Relaxed crystal structures

Cd2OTe (I-42d), relaxed in r2SCAN:
{"group": "I-42d", "cell": {"a": 5.796, "c": 11.328}, "sites": [["Cd", "8d", 0.1557, 0.25, 0.125], ["O", "4a", 0, 0, 0], ["Te", "4b", 0, 0, 0.5]]}

BiMoO4 (P-1), relaxed in r2SCAN:
{"group": "P-1", "cell": {"a": 5.049, "b": 6.94, "c": 5.066, "alpha": 87.85, "beta": 88.58, "gamma": 73.48}, "sites": [["Bi", "2i", 0.6342, 0.6755, 0.2025], ["Mo", "2i", -0.0506, 0.1174, 0.2819], ["O", "2i", 0.2847, 0.8859, 0.4022], ["O", "2i", 0.8352, 0.9049, 0.082], ["O", "2i", 0.0997, 0.3048, 0.3585], ["O", "2i", 0.6301, 0.3138, 0.1221]]}

MoO3 (R3m), relaxed in r2SCAN:
{"group": "R3m", "cell": {"a": 5.415, "c": 6.726}, "sites": [["Mo", "3a", 0, 0, 0.03], ["O", "9b", 0.8331, 0.1669, 0.1471]]}
